Relaxed point defects in CaMgAl2Sn2N6 (Cm)

Each is one defect in a periodic cell, named by the atoms that it adds and removes. Nearby atoms may have rearranged, and its site needn't be the most stable one. Unless it was free, the lattice is the bulk crystal's, which may come from another functional.

Ca in place of one N atom (Al12Ca7Mg6N35Sn12, charge +5), loosely relaxed in r2SCAN:
72
Lattice="0 -10.195 0 -8.8741 -5.0975 -0.0339 -0.0036 0 -10.6259" pbc="T T T"
Al -6.923 -11.857 -10.571
Ca -3.848 -10.2 -10.592
Al -6.924 -8.535 -10.569
Al -1.032 -8.53 -10.57
Al -3.965 -6.777 -10.584
Al -3.963 -3.419 -10.587
Al -1.032 -1.669 -10.572
Mg -5.2 -5.09 -9.041
N -6.929 -11.974 -8.66
N -6.93 -8.413 -8.66
N -1.009 -8.526 -8.638
N -3.973 -6.722 -8.591
N -3.969 -3.475 -8.594
N -1.011 -1.677 -8.637
N -4.039 -10.199 -8.068
N -0.969 -5.101 -8.113
N -6.896 -5.096 -7.969
Sn -5.037 -12.017 -7.885
Mg -7.726 -10.193 -7.871
Sn -5.041 -8.38 -7.884
Sn -1.982 -6.886 -7.949
Sn -1.987 -3.315 -7.941
Sn -7.989 -13.521 -7.832
Mg -1.948 -10.197 -7.781
Sn -7.989 -6.865 -7.83
Ca -4.128 -5.123 -6.665
N -5.211 -12.528 -5.853
N -7.191 -10.192 -5.865
N -5.206 -7.866 -5.851
N -8.229 -13.154 -5.816
N -8.224 -7.223 -5.814
N -2.264 -6.988 -5.846
N -2.26 -3.201 -5.84
N -1.695 -10.192 -5.726
Ca -4.18 -10.21 -5.454
Ca -7.234 -5.093 -5.308
Ca -0.715 -5.107 -5.323
Al -6.929 -11.902 -5.247
Al -6.926 -8.485 -5.244
Al -1.098 -8.499 -5.234
Al -1.097 -1.692 -5.232
Al -3.777 -7.314 -4.923
Al -3.785 -2.901 -4.93
N -6.928 -11.944 -3.354
N -6.926 -8.447 -3.354
N -1.098 -8.403 -3.34
N -1.096 -1.79 -3.338
N -3.99 -6.825 -3.2
N -3.991 -3.375 -3.202
N -4.049 -10.197 -2.966
N -7.054 -5.097 -2.872
N -1.002 -5.099 -2.854
Sn -8.059 -13.476 -2.574
Mg -1.956 -10.194 -2.597
Sn -8.056 -6.913 -2.575
Mg -7.797 -10.194 -2.536
Sn -5.086 -11.908 -2.424
Sn -5.088 -8.486 -2.42
Sn -2.035 -6.816 -2.42
Mg -4.98 -5.098 -2.44
Sn -2.035 -3.378 -2.425
N -8.165 -13.152 -0.54
N -7.386 -10.195 -0.532
N -1.521 -10.195 -0.544
N -8.164 -7.238 -0.543
N -5.119 -12.229 -0.413
N -5.12 -8.161 -0.41
N -2.19 -7.095 -0.395
N -4.72 -5.098 -0.367
N -2.192 -3.098 -0.4
Ca -7.235 -5.103 -0.3
Ca -0.791 -5.101 -0.002

Ca in place of one N atom (Al12Ca7Mg6N35Sn12, charge -1), loosely relaxed in r2SCAN:
72
Lattice="0 -10.195 0 -8.8741 -5.0975 -0.0339 -0.0036 0 -10.6259" pbc="T T T"
Al -3.98 -6.834 -10.616
Al -4.007 -3.4 -10.599
Al -1.045 -1.661 -10.58
Al -7.002 -11.85 -10.531
Ca -3.886 -10.345 -10.547
Al -6.984 -8.569 -10.519
N -1.005 -8.443 -8.764
Mg -5.017 -5.063 -8.828
N -3.994 -6.822 -8.653
N -3.95 -3.336 -8.667
N -1.007 -1.663 -8.658
N -7.01 -11.898 -8.623
N -6.934 -8.423 -8.619
N -0.93 -4.87 -8.513
N -6.96 -5.059 -8.198
N -3.975 -10.265 -8.14
Sn -5.104 -12.021 -7.886
Mg -7.864 -10.13 -7.878
Mg -1.851 -10.116 -7.915
Sn -4.997 -8.479 -7.92
Sn -1.868 -6.714 -7.928
Sn -2.045 -3.287 -7.874
Sn -8.056 -13.506 -7.846
Sn -7.989 -6.828 -7.843
Ca -4.007 -6.068 -6.263
N -5.266 -12.237 -5.855
N -1.413 -10.133 -5.898
N -8.189 -13.133 -5.825
N -7.557 -10.14 -5.84
N -5.118 -8.132 -5.848
N -8.067 -7.111 -5.801
N -2.288 -2.943 -5.812
Ca -3.736 -10.497 -5.593
Al -6.987 -11.783 -5.261
Al -6.909 -8.532 -5.254
Ca -0.96 -5.111 -5.268
Ca -7.032 -4.956 -5.268
Al -0.973 -1.617 -5.26
Al -4.114 -3.338 -5.153
Al -1.022 -8.488 -5.108
N -2.291 -7.084 -4.999
Al -3.822 -7.944 -4.477
N -3.65 -9.526 -3.568
N -6.952 -11.904 -3.365
N -1.015 -1.701 -3.361
N -6.946 -8.478 -3.344
N -0.88 -8.493 -3.219
N -4.077 -3.215 -3.249
N -4.257 -6.85 -3.028
N -6.98 -5.091 -2.807
N -1.078 -5.021 -2.824
Sn -2.129 -6.854 -2.694
Mg -7.859 -10.187 -2.567
Mg -1.913 -10.122 -2.599
Sn -7.984 -6.887 -2.566
Sn -2.131 -3.253 -2.56
Sn -7.926 -13.466 -2.5
Mg -4.939 -5.047 -2.46
Sn -5.082 -11.69 -2.395
Sn -5.111 -8.711 -2.31
N -2.231 -7.123 -0.58
N -8.163 -13.194 -0.49
N -7.508 -10.2 -0.526
N -1.61 -10.202 -0.537
N -8.148 -7.197 -0.523
N -2.265 -2.989 -0.514
N -5.269 -12.335 -0.371
N -5.151 -8.276 -0.297
N -4.676 -5.114 -0.301
Ca -7.096 -5.079 -0.158
Ca -0.966 -5.072 -0.204
Al -1.075 -8.503 -0.029

Ca in place of one N atom (Al12Ca7Mg6N35Sn12, charge +2, atomic moments summing to 0.7 μB), loosely relaxed in r2SCAN:
72
Lattice="0 -10.195 0 -8.8741 -5.0975 -0.0339 -0.0036 0 -10.6259" pbc="T T T"
Al -6.996 -11.845 -10.599
Al -6.999 -8.547 -10.6
Al -4.069 -6.799 -10.593
Al -4.063 -3.397 -10.59
N -7.002 -11.89 -8.689
N -0.974 -8.551 -8.718
N -7.007 -8.505 -8.691
N -3.981 -6.994 -8.702
N -3.968 -3.212 -8.692
N -0.968 -1.633 -8.717
N -4.013 -10.195 -8.207
Ca -5.189 -5.094 -8.22
N -1.241 -5.096 -8.074
Sn -2.065 -7.036 -8.019
Sn -2.051 -3.149 -8.011
Sn -7.947 -13.587 -7.882
Sn -5.103 -11.896 -7.872
Mg -7.946 -10.194 -7.899
Mg -1.941 -10.191 -7.857
Sn -5.11 -8.496 -7.869
Sn -7.931 -6.79 -7.895
Mg -2.78 -5.093 -6.492
N -7.41 -10.193 -5.921
N -8.2 -7.183 -5.854
N -2.278 -7.018 -5.879
N -2.271 -3.175 -5.875
N -8.214 -13.178 -5.845
N -5.207 -12.241 -5.841
N -1.655 -10.194 -5.815
N -5.213 -8.148 -5.837
N -4.637 -5.096 -5.824
Ca -3.988 -10.198 -5.381
Al -6.949 -11.858 -5.314
Al -6.962 -8.527 -5.315
Al -1.116 -8.499 -5.296
Ca -7.003 -5.097 -5.264
Al -1.108 -1.698 -5.3
Al -4.121 -6.815 -5.212
Al -4.118 -3.379 -5.21
Ca -0.602 -5.151 -5.107
N -7.006 -11.903 -3.401
N -7.011 -8.486 -3.402
N -1.113 -8.408 -3.39
N -1.11 -1.781 -3.392
N -4.069 -6.823 -3.32
N -4.067 -3.37 -3.319
N -4.062 -10.196 -2.929
N -7.057 -5.097 -2.848
N -1.094 -5.101 -2.779
Sn -8.085 -13.481 -2.609
Mg -1.976 -10.193 -2.639
Sn -5.115 -8.458 -2.551
Sn -8.084 -6.907 -2.61
Sn -5.111 -11.932 -2.545
Mg -7.865 -10.193 -2.486
Sn -2.158 -6.86 -2.51
Mg -4.961 -5.095 -2.481
Sn -2.153 -3.335 -2.517
N -8.19 -13.185 -0.582
N -1.582 -10.192 -0.616
N -8.191 -7.205 -0.585
N -5.223 -12.224 -0.525
N -7.565 -10.196 -0.501
N -5.229 -8.162 -0.533
N -2.277 -7.157 -0.476
N -2.275 -3.034 -0.481
N -4.709 -5.096 -0.361
Ca -7.092 -5.103 -0.274
Ca -3.909 -10.195 -0.076
Ca -0.992 -5.1 -0.062
Al -1.056 -8.55 -0.009
Al -1.057 -1.643 -0.013

Ca in place of one N atom (Al12Ca7Mg6N35Sn12, charge +4, atomic moments summing to 0.4 μB), loosely relaxed in r2SCAN:
72
Lattice="0 -10.195 0 -8.8741 -5.0975 -0.0339 -0.0036 0 -10.6259" pbc="T T T"
Al -6.929 -11.852 -10.561
Ca -3.836 -10.2 -10.596
Al -6.93 -8.54 -10.561
Al -1.016 -8.531 -10.565
Al -3.965 -6.793 -10.597
Al -3.963 -3.403 -10.597
Al -1.015 -1.666 -10.567
Mg -5.197 -5.093 -9.079
N -6.939 -11.965 -8.649
N -0.989 -8.528 -8.636
N -6.938 -8.423 -8.649
N -3.981 -6.755 -8.619
N -3.976 -3.443 -8.619
N -0.988 -1.671 -8.636
N -4.019 -10.2 -8.094
N -1.013 -5.101 -8.128
N -6.88 -5.096 -8.002
Sn -5.04 -11.994 -7.87
Mg -7.772 -10.193 -7.864
Sn -5.041 -8.403 -7.869
Sn -1.993 -6.908 -7.94
Sn -1.991 -3.289 -7.936
Sn -7.974 -13.53 -7.813
Mg -1.936 -10.197 -7.781
Sn -7.971 -6.857 -7.812
Ca -4.062 -5.104 -6.816
N -7.325 -10.193 -5.852
N -8.212 -13.19 -5.796
N -5.214 -12.439 -5.84
N -5.211 -7.96 -5.84
N -8.206 -7.189 -5.795
N -2.288 -7.03 -5.846
N -2.29 -3.165 -5.842
N -1.684 -10.195 -5.736
Ca -4.07 -10.207 -5.396
Ca -7.055 -5.093 -5.298
Ca -0.793 -5.109 -5.318
Al -6.947 -11.881 -5.249
Al -6.945 -8.508 -5.247
Al -1.1 -8.511 -5.23
Al -1.099 -1.685 -5.231
Al -3.886 -7.116 -4.951
Al -3.892 -3.098 -4.949
N -6.925 -11.931 -3.351
N -6.924 -8.46 -3.351
N -1.083 -8.41 -3.334
N -1.082 -1.784 -3.334
N -3.988 -6.861 -3.161
N -3.988 -3.336 -3.156
N -4.029 -10.197 -2.913
N -7.043 -5.097 -2.849
N -1.019 -5.099 -2.84
Sn -8.046 -13.473 -2.583
Mg -1.939 -10.194 -2.581
Sn -8.043 -6.916 -2.586
Mg -7.813 -10.194 -2.534
Mg -4.952 -5.097 -2.483
Sn -5.082 -11.898 -2.418
Sn -5.082 -8.494 -2.419
Sn -2.041 -6.833 -2.425
Sn -2.039 -3.362 -2.427
N -8.156 -13.154 -0.544
N -7.414 -10.196 -0.522
N -1.502 -10.195 -0.538
N -8.155 -7.237 -0.549
N -5.129 -12.217 -0.404
N -5.13 -8.174 -0.405
N -2.187 -7.113 -0.396
N -4.695 -5.097 -0.39
N -2.186 -3.081 -0.398
Ca -7.221 -5.103 -0.321
Ca -0.82 -5.103 -0.01

Ca in place of one Al atom (Al11Ca7Mg6N36Sn12, charge -1), loosely relaxed in r2SCAN:
72
Lattice="0 -10.195 0 -8.8741 -5.0975 -0.0339 -0.0036 0 -10.6259" pbc="T T T"
Al -7.009 -11.74 -10.613
Ca -3.813 -10.24 -10.634
Al -6.952 -8.541 -10.581
Al -1.023 -8.537 -10.58
Al -4.073 -6.889 -10.602
Ca -1.016 -5.169 -10.617
Ca -3.997 -3.477 -10.605
Al -0.893 -1.668 -10.585
N -6.936 -11.911 -8.674
N -6.942 -8.451 -8.663
N -1.029 -8.448 -8.66
N -4.013 -6.849 -8.659
N -0.998 -1.75 -8.648
N -3.995 -3.383 -8.35
N -3.978 -10.206 -8.151
N -6.965 -5.067 -8.161
N -1.071 -5.111 -8.134
Sn -8.007 -13.491 -7.864
Mg -7.854 -10.178 -7.888
Mg -1.887 -10.201 -7.859
Sn -7.976 -6.85 -7.854
Sn -5.054 -11.943 -7.779
Sn -5.049 -8.458 -7.848
Sn -2.112 -6.878 -7.841
Mg -4.89 -5.124 -7.767
Sn -2.058 -3.318 -7.765
N -7.504 -10.172 -5.859
N -8.146 -13.171 -5.837
N -1.521 -10.199 -5.836
N -5.176 -8.152 -5.823
N -2.246 -7.193 -5.815
N -8.099 -7.149 -5.827
N -5.167 -12.218 -5.735
N -4.571 -5.107 -5.725
N -2.179 -3.045 -5.722
Ca -3.852 -10.172 -5.376
Ca -0.945 -5.154 -5.368
Ca -6.913 -5.061 -5.39
Al -6.952 -11.812 -5.261
Al -6.94 -8.533 -5.265
Al -1.025 -8.532 -5.251
Al -4.009 -6.786 -5.246
Al -3.982 -3.434 -5.218
Al -0.985 -1.657 -5.234
N -6.973 -11.883 -3.365
N -3.997 -6.908 -3.36
N -6.934 -8.454 -3.34
N -1.031 -8.447 -3.343
N -3.97 -3.348 -3.29
N -0.962 -1.726 -3.341
N -3.943 -10.189 -2.971
N -1.071 -5.152 -2.96
N -7.007 -5.038 -2.995
Mg -4.927 -5.146 -2.65
Sn -8.006 -13.483 -2.557
Sn -5.045 -11.899 -2.585
Sn -2.011 -3.343 -2.571
Mg -7.894 -10.17 -2.539
Mg -1.882 -10.204 -2.549
Sn -5.028 -8.488 -2.511
Sn -2.116 -6.875 -2.526
Sn -7.943 -6.818 -2.534
N -4.772 -5.401 -0.675
N -5.286 -11.948 -0.589
N -1.87 -3.089 -0.579
N -8.151 -13.158 -0.526
N -1.487 -10.214 -0.517
N -7.683 -10.12 -0.493
N -5.142 -8.369 -0.461
N -2.265 -7.224 -0.499
N -7.965 -7.052 -0.494
Ca -6.897 -5.031 -0.033

Ca in place of one Sn atom (Al12Ca7Mg6N36Sn11, charge -2), loosely relaxed in r2SCAN:
72
Lattice="0 -10.195 0 -8.8741 -5.0975 -0.0339 -0.0036 0 -10.6259" pbc="T T T"
Al -6.914 -11.803 -10.591
Ca -3.868 -10.174 -10.601
Al -6.95 -8.544 -10.587
Al -1.066 -8.542 -10.567
Al -4.002 -6.739 -10.57
Ca -6.88 -5.072 -10.634
Al -3.977 -3.437 -10.569
Al -1.021 -1.672 -10.56
N -6.839 -11.752 -8.738
N -6.951 -8.504 -8.678
N -1.242 -8.512 -8.724
N -4.003 -6.826 -8.663
N -3.974 -3.354 -8.654
N -1.023 -1.766 -8.644
N -6.867 -5.241 -8.234
N -1.047 -5.131 -8.161
N -3.979 -10.186 -8.13
Ca -8.013 -13.503 -7.909
Mg -7.814 -10.205 -7.85
Sn -5.052 -8.427 -7.864
Sn -7.962 -6.87 -7.876
Mg -4.881 -5.114 -7.859
Sn -5.059 -11.943 -7.849
Mg -1.908 -10.201 -7.826
Sn -2.097 -6.923 -7.849
Sn -2.076 -3.357 -7.834
N -5.153 -12.241 -5.798
N -7.493 -10.201 -5.799
N -1.584 -10.21 -5.775
N -5.189 -8.121 -5.824
N -8.144 -7.182 -5.831
N -2.235 -7.19 -5.793
N -4.53 -5.089 -5.812
N -2.202 -3.062 -5.796
N -8.117 -13.253 -5.607
Ca -3.906 -10.177 -5.395
Ca -0.943 -5.161 -5.385
Ca -6.894 -5.083 -5.433
Al -6.953 -8.532 -5.273
Al -3.999 -6.755 -5.266
Al -3.983 -3.431 -5.261
Al -1.025 -1.679 -5.25
Al -6.951 -11.883 -5.236
Al -1.001 -8.546 -5.213
N -6.939 -8.426 -3.355
N -6.9 -11.898 -3.311
N -1.077 -8.461 -3.287
N -4.016 -6.828 -3.345
N -3.97 -3.35 -3.34
N -1.02 -1.761 -3.327
N -3.999 -10.176 -2.915
N -6.975 -5.08 -2.905
N -1.052 -5.112 -2.915
Sn -8.01 -13.497 -2.589
Mg -7.84 -10.177 -2.606
Mg -1.93 -10.208 -2.557
Mg -4.905 -5.08 -2.562
Sn -5.01 -11.937 -2.527
Sn -5.044 -8.435 -2.527
Sn -2.11 -6.854 -2.535
Sn -7.993 -6.835 -2.538
Sn -2.07 -3.356 -2.52
N -7.506 -10.168 -0.596
N -8.138 -13.193 -0.519
N -5.117 -12.222 -0.504
N -1.574 -10.224 -0.541
N -5.165 -8.14 -0.491
N -8.111 -7.143 -0.506
N -2.238 -7.142 -0.516
N -4.552 -5.082 -0.529
N -2.18 -3.08 -0.48
Ca -0.912 -5.157 -0.016

Ca in place of one Sn atom (Al12Ca7Mg6N36Sn11, charge -1, atomic moments summing to 0.7 μB), loosely relaxed in r2SCAN:
72
Lattice="0 -10.195 0 -8.8741 -5.0975 -0.0339 -0.0036 0 -10.6259" pbc="T T T"
Al -6.913 -11.802 -10.578
Ca -3.873 -10.179 -10.607
Al -6.943 -8.543 -10.598
Al -1.066 -8.537 -10.551
Al -4 -6.742 -10.579
Ca -6.873 -5.082 -10.605
Al -3.979 -3.44 -10.58
Al -1.019 -1.669 -10.569
N -6.856 -11.756 -8.72
N -6.949 -8.494 -8.688
N -1.221 -8.495 -8.704
N -4.012 -6.823 -8.671
N -3.978 -3.355 -8.666
N -1.02 -1.757 -8.655
N -6.885 -5.209 -8.181
N -1.055 -5.117 -8.158
N -3.978 -10.185 -8.131
Ca -8.022 -13.482 -7.86
Sn -5.05 -11.943 -7.873
Mg -7.825 -10.184 -7.864
Mg -1.907 -10.199 -7.855
Sn -5.052 -8.425 -7.872
Sn -7.967 -6.867 -7.882
Sn -2.111 -6.903 -7.865
Mg -4.881 -5.108 -7.864
Sn -2.083 -3.339 -7.847
N -5.165 -12.257 -5.82
N -7.517 -10.204 -5.809
N -1.547 -10.205 -5.805
N -5.183 -8.133 -5.827
N -8.141 -7.194 -5.839
N -2.221 -7.179 -5.802
N -4.511 -5.099 -5.819
N -2.218 -3.026 -5.81
N -8.128 -13.247 -5.491
Ca -3.898 -10.193 -5.415
Ca -6.845 -5.16 -5.413
Ca -0.98 -5.11 -5.392
Al -6.948 -8.539 -5.277
Al -3.991 -6.767 -5.268
Al -3.983 -3.436 -5.267
Al -1.011 -1.685 -5.254
Al -6.906 -11.833 -5.233
Al -1.065 -8.547 -5.188
N -6.939 -8.437 -3.364
N -4.004 -6.841 -3.35
N -6.932 -11.938 -3.322
N -1.042 -8.456 -3.283
N -3.979 -3.355 -3.349
N -1.02 -1.755 -3.336
N -4.002 -10.191 -2.938
N -6.972 -5.091 -2.915
N -1.056 -5.105 -2.928
Mg -7.852 -10.182 -2.616
Mg -1.934 -10.212 -2.556
Mg -4.9 -5.091 -2.56
Sn -7.998 -13.533 -2.504
Sn -5.014 -11.948 -2.531
Sn -5.044 -8.445 -2.535
Sn -7.993 -6.849 -2.539
Sn -2.105 -6.841 -2.528
Sn -2.077 -3.349 -2.528
N -7.496 -10.175 -0.607
N -8.134 -13.2 -0.472
N -5.128 -12.227 -0.509
N -1.573 -10.212 -0.54
N -5.157 -8.148 -0.502
N -8.11 -7.144 -0.508
N -2.228 -7.139 -0.513
N -4.556 -5.087 -0.531
N -2.184 -3.072 -0.49
Ca -0.912 -5.142 -0.02

Mg in place of one N atom (Al12Ca6Mg7N35Sn12, charge +1), loosely relaxed in r2SCAN:
72
Lattice="0 -10.195 0 -8.8741 -5.0975 -0.0339 -0.0036 0 -10.6259" pbc="T T T"
Al -6.95 -8.577 -10.553
Al -1.114 -8.399 -10.626
Al -3.97 -6.755 -10.57
Al -3.97 -3.448 -10.565
Al -1.089 -1.785 -10.624
Al -6.958 -11.841 -10.544
Mg -0.032 -10.168 -9.482
N -6.91 -8.644 -8.667
N -1.027 -8.479 -8.662
N -3.969 -6.848 -8.657
N -0.962 -1.679 -8.652
N -6.927 -11.805 -8.649
N -3.967 -3.368 -8.643
N -3.974 -10.21 -8.196
N -1.053 -5.09 -8.174
Sn -5.031 -8.471 -7.854
Sn -7.837 -13.49 -7.809
Sn -5.041 -11.939 -7.846
Mg -7.856 -10.202 -7.792
Sn -7.72 -6.893 -7.844
Sn -2.054 -6.879 -7.825
Mg -4.758 -5.126 -7.804
Sn -2.031 -3.289 -7.83
Mg -1.999 -10.184 -7.684
N -8.16 -13.179 -5.767
N -5.187 -12.236 -5.812
N -7.522 -10.189 -5.756
N -5.174 -8.165 -5.818
N -8.135 -7.176 -5.803
N -2.232 -7.148 -5.791
N -4.626 -5.097 -5.782
N -2.232 -3.023 -5.8
N -1.612 -10.186 -5.707
Ca -0.951 -5.097 -5.368
Ca -3.938 -10.21 -5.277
Al -4.021 -6.781 -5.273
Ca -6.948 -5.088 -5.278
Al -4.018 -3.416 -5.275
Al -6.952 -11.843 -5.233
Al -6.948 -8.534 -5.245
Al -1.038 -8.517 -5.214
Al -1.021 -1.663 -5.237
N -3.989 -6.865 -3.363
N -3.983 -3.328 -3.363
N -6.925 -11.954 -3.317
N -1.027 -8.455 -3.284
N -6.922 -8.442 -3.328
N -1.017 -1.738 -3.299
N -1.048 -5.093 -2.914
N -3.989 -10.201 -2.785
N -6.941 -5.099 -2.81
Mg -4.814 -5.095 -2.658
Mg -7.837 -10.195 -2.61
Sn -2.091 -6.831 -2.578
Sn -2.088 -3.352 -2.573
Sn -8.003 -13.517 -2.511
Sn -5.039 -11.963 -2.49
Mg -1.904 -10.196 -2.513
Sn -5.035 -8.434 -2.498
Sn -7.996 -6.879 -2.522
N -7.513 -10.208 -0.58
N -4.42 -5.099 -0.591
N -5.184 -12.294 -0.465
N -5.181 -8.104 -0.475
N -8.12 -7.104 -0.451
N -2.228 -7.1 -0.545
N -2.227 -3.076 -0.533
N -8.129 -13.308 -0.435
N -1.502 -10.193 -0.408
Ca -6.6 -5.121 -0.31
Ca -3.914 -10.208 -0.016
Ca -0.94 -5.099 -0.029

Mg in place of one N atom (Al12Ca6Mg7N35Sn12, charge +3), loosely relaxed in r2SCAN:
72
Lattice="0 -10.195 0 -8.8741 -5.0975 -0.0339 -0.0036 0 -10.6259" pbc="T T T"
Al -6.961 -11.891 -10.563
Al -6.915 -8.567 -10.575
Al -3.99 -6.795 -10.569
Ca -6.838 -5.119 -10.551
Ca -0.948 -5.08 -10.589
Al -0.977 -8.556 -10.543
N -6.929 -8.502 -8.654
N -4.028 -3.382 -8.747
N -0.994 -1.704 -8.733
N -6.995 -11.977 -8.645
N -0.964 -8.439 -8.629
N -3.967 -6.866 -8.649
N -3.978 -10.229 -8.206
N -6.953 -5.123 -8.071
N -1.101 -5.019 -8.133
Sn -5.061 -11.974 -7.989
Mg -1.884 -10.182 -7.95
Sn -2.148 -3.211 -7.983
Mg -7.877 -10.231 -7.891
Sn -5.02 -8.464 -7.864
Sn -7.999 -6.903 -7.889
Sn -2.05 -6.855 -7.884
Mg -4.839 -5.117 -7.878
Sn -8.006 -13.531 -7.591
N -5.16 -12.32 -5.943
N -1.517 -10.223 -5.907
N -8.171 -7.314 -5.87
N -4.4 -5.15 -5.851
N -2.346 -2.815 -5.945
N -5.159 -8.219 -5.803
N -2.046 -7.075 -5.774
N -7.718 -10.35 -5.721
Ca -1.234 -4.727 -5.66
Ca -3.826 -10.361 -5.462
Ca -6.726 -5.351 -5.444
Al -6.68 -11.756 -5.272
Al -6.972 -8.633 -5.255
Al -1.224 -8.636 -5.262
Al -3.92 -6.82 -5.257
Al -3.997 -3.449 -5.305
Al -1.007 -1.67 -5.285
Mg -0.081 -6.527 -4.298
N -6.996 -11.996 -3.419
N -6.927 -8.504 -3.36
N -0.91 -8.334 -3.424
N -3.964 -6.899 -3.357
N -3.981 -3.382 -3.392
N -1.004 -1.773 -3.379
N -3.994 -10.24 -2.979
N -6.937 -5.169 -3.038
N -1.019 -5.18 -3.021
Mg -1.907 -10.225 -2.58
Sn -5.025 -8.486 -2.55
Sn -7.971 -6.897 -2.559
Mg -4.878 -5.141 -2.584
Sn -2.063 -3.368 -2.576
Sn -7.926 -13.672 -2.49
Sn -5.014 -11.985 -2.543
Mg -7.793 -10.139 -2.434
Sn -2.145 -6.869 -2.424
N -1.54 -10.182 -0.571
N -4.533 -5.148 -0.558
N -8.085 -13.288 -0.518
N -5.18 -12.274 -0.526
N -7.521 -10.225 -0.463
N -5.132 -8.201 -0.508
N -8.078 -7.169 -0.529
N -2.194 -3.055 -0.549
N -2.17 -7.156 -0.425
Ca -3.86 -10.229 -0.065
Al -3.987 -3.48 -0.025
Al -0.988 -1.657 -0.014

Mg in place of one N atom (Al12Ca6Mg7N35Sn12, charge +5), loosely relaxed in r2SCAN:
72
Lattice="0 -10.195 0 -8.8741 -5.0975 -0.0339 -0.0036 0 -10.6259" pbc="T T T"
Al -6.907 -11.831 -10.597
Al -6.917 -8.592 -10.577
Al -1.083 -8.562 -10.58
Al -3.935 -6.807 -10.554
Ca -0.945 -5.035 -10.569
N -6.971 -11.897 -8.666
N -6.916 -8.535 -8.652
N -1.067 -8.445 -8.653
N -4.046 -3.397 -8.739
N -0.99 -1.686 -8.728
Sn -7.928 -13.676 -8.577
N -3.932 -6.888 -8.632
N -3.974 -10.268 -8.153
N -6.915 -5.17 -8.164
N -1.096 -4.992 -8.095
Sn -2.161 -3.193 -7.985
Sn -5.063 -12.004 -7.936
Mg -1.881 -10.191 -7.906
Sn -5.004 -8.484 -7.854
Sn -8 -6.949 -7.908
Mg -4.809 -5.139 -7.878
Mg -7.892 -10.227 -7.829
Sn -2.031 -6.817 -7.827
N -2.397 -2.729 -5.957
N -5.274 -12.397 -5.914
N -1.423 -10.161 -5.883
N -8.15 -7.285 -5.877
N -5.128 -8.259 -5.798
N -4.441 -5.157 -5.843
N -7.745 -10.35 -5.673
N -2.002 -7.025 -5.722
Ca -1.237 -4.646 -5.608
Ca -3.787 -10.454 -5.488
Ca -6.783 -5.239 -5.456
Al -6.948 -8.605 -5.251
Al -4.024 -3.458 -5.293
Al -0.99 -1.643 -5.281
Al -3.946 -6.82 -5.249
Al -6.603 -11.598 -5.102
Al -1.414 -8.623 -5.094
Mg -0.112 -6.513 -4.274
N -6.916 -8.498 -3.369
N -3.962 -6.913 -3.364
N -3.978 -3.374 -3.393
N -1.017 -1.767 -3.389
N -7.038 -12.002 -3.327
N -0.911 -8.304 -3.332
N -4.017 -10.245 -3.017
N -6.938 -5.166 -2.954
N -1.033 -5.14 -3.025
Mg -1.94 -10.245 -2.565
Sn -7.994 -6.921 -2.582
Mg -4.845 -5.136 -2.629
Sn -2.073 -3.349 -2.551
Sn -4.999 -11.992 -2.524
Sn -5.022 -8.487 -2.542
Sn -7.941 -13.687 -2.383
Mg -7.823 -10.101 -2.443
Sn -2.173 -6.79 -2.406
N -1.566 -10.189 -0.584
N -8.111 -7.229 -0.554
N -4.425 -5.165 -0.607
N -5.173 -12.287 -0.523
N -7.526 -10.228 -0.495
N -5.134 -8.176 -0.492
N -2.204 -3.03 -0.532
N -2.137 -7.122 -0.428
N -8.053 -13.365 -0.308
Ca -6.666 -5.391 -0.129
Ca -3.874 -10.252 -0.023
Al -3.975 -3.487 -0.02
Al -0.993 -1.654 -0.013

Mg in place of one N atom (Al12Ca6Mg7N35Sn12, charge +2, atomic moments summing to 0.7 μB), loosely relaxed in r2SCAN:
72
Lattice="0 -10.195 0 -8.8741 -5.0975 -0.0339 -0.0036 0 -10.6259" pbc="T T T"
Al -6.962 -11.854 -10.551
Al -6.96 -8.547 -10.554
Al -3.965 -6.757 -10.574
Al -3.969 -3.444 -10.572
Mg -0.035 -10.18 -9.555
N -1 -8.5 -8.662
N -3.954 -6.854 -8.657
N -3.959 -3.354 -8.651
N -0.978 -1.678 -8.656
N -6.93 -11.852 -8.644
N -6.924 -8.55 -8.649
N -3.998 -10.202 -8.21
N -1.05 -5.094 -8.183
Sn -7.884 -13.485 -7.791
Sn -5.031 -11.941 -7.837
Mg -7.853 -10.194 -7.813
Sn -5.026 -8.457 -7.84
Sn -7.843 -6.889 -7.803
Sn -2.041 -6.885 -7.824
Mg -4.674 -5.11 -7.805
Sn -2.036 -3.299 -7.827
Mg -2.017 -10.19 -7.701
N -8.141 -13.216 -5.77
N -5.182 -12.241 -5.81
N -7.514 -10.193 -5.779
N -5.176 -8.153 -5.812
N -8.13 -7.16 -5.783
N -2.214 -7.155 -5.794
N -4.6 -5.099 -5.793
N -2.218 -3.03 -5.799
N -1.619 -10.191 -5.725
Ca -0.944 -5.099 -5.354
Ca -3.94 -10.205 -5.267
Al -4.004 -6.782 -5.271
Al -4.006 -3.416 -5.272
Al -6.944 -11.844 -5.233
Al -6.941 -8.542 -5.238
Al -1.04 -8.535 -5.211
Ca -6.9 -5.097 -5.244
Al -1.034 -1.655 -5.222
N -3.98 -6.868 -3.366
N -3.98 -3.328 -3.367
N -6.934 -11.952 -3.318
N -1.018 -8.461 -3.287
N -6.932 -8.444 -3.322
N -1.017 -1.734 -3.295
N -1.039 -5.096 -2.904
N -4.001 -10.199 -2.783
N -6.924 -5.102 -2.806
Mg -4.789 -5.097 -2.652
Mg -7.834 -10.196 -2.582
Sn -2.085 -6.835 -2.581
Sn -2.086 -3.356 -2.578
Sn -7.997 -13.525 -2.51
Sn -5.041 -11.968 -2.497
Mg -1.917 -10.195 -2.512
Sn -5.039 -8.426 -2.499
Sn -7.996 -6.873 -2.518
N -4.402 -5.1 -0.587
N -5.195 -12.304 -0.472
N -7.514 -10.2 -0.538
N -5.196 -8.086 -0.475
N -2.227 -7.104 -0.547
N -2.232 -3.079 -0.543
N -8.131 -13.329 -0.427
N -1.531 -10.193 -0.412
N -8.13 -7.075 -0.438
Ca -6.577 -5.116 -0.347
Ca -3.942 -10.205 -0.029
Al -1.118 -8.405 -0.013
Ca -0.959 -5.098 -0.036
Al -1.108 -1.784 -0.014
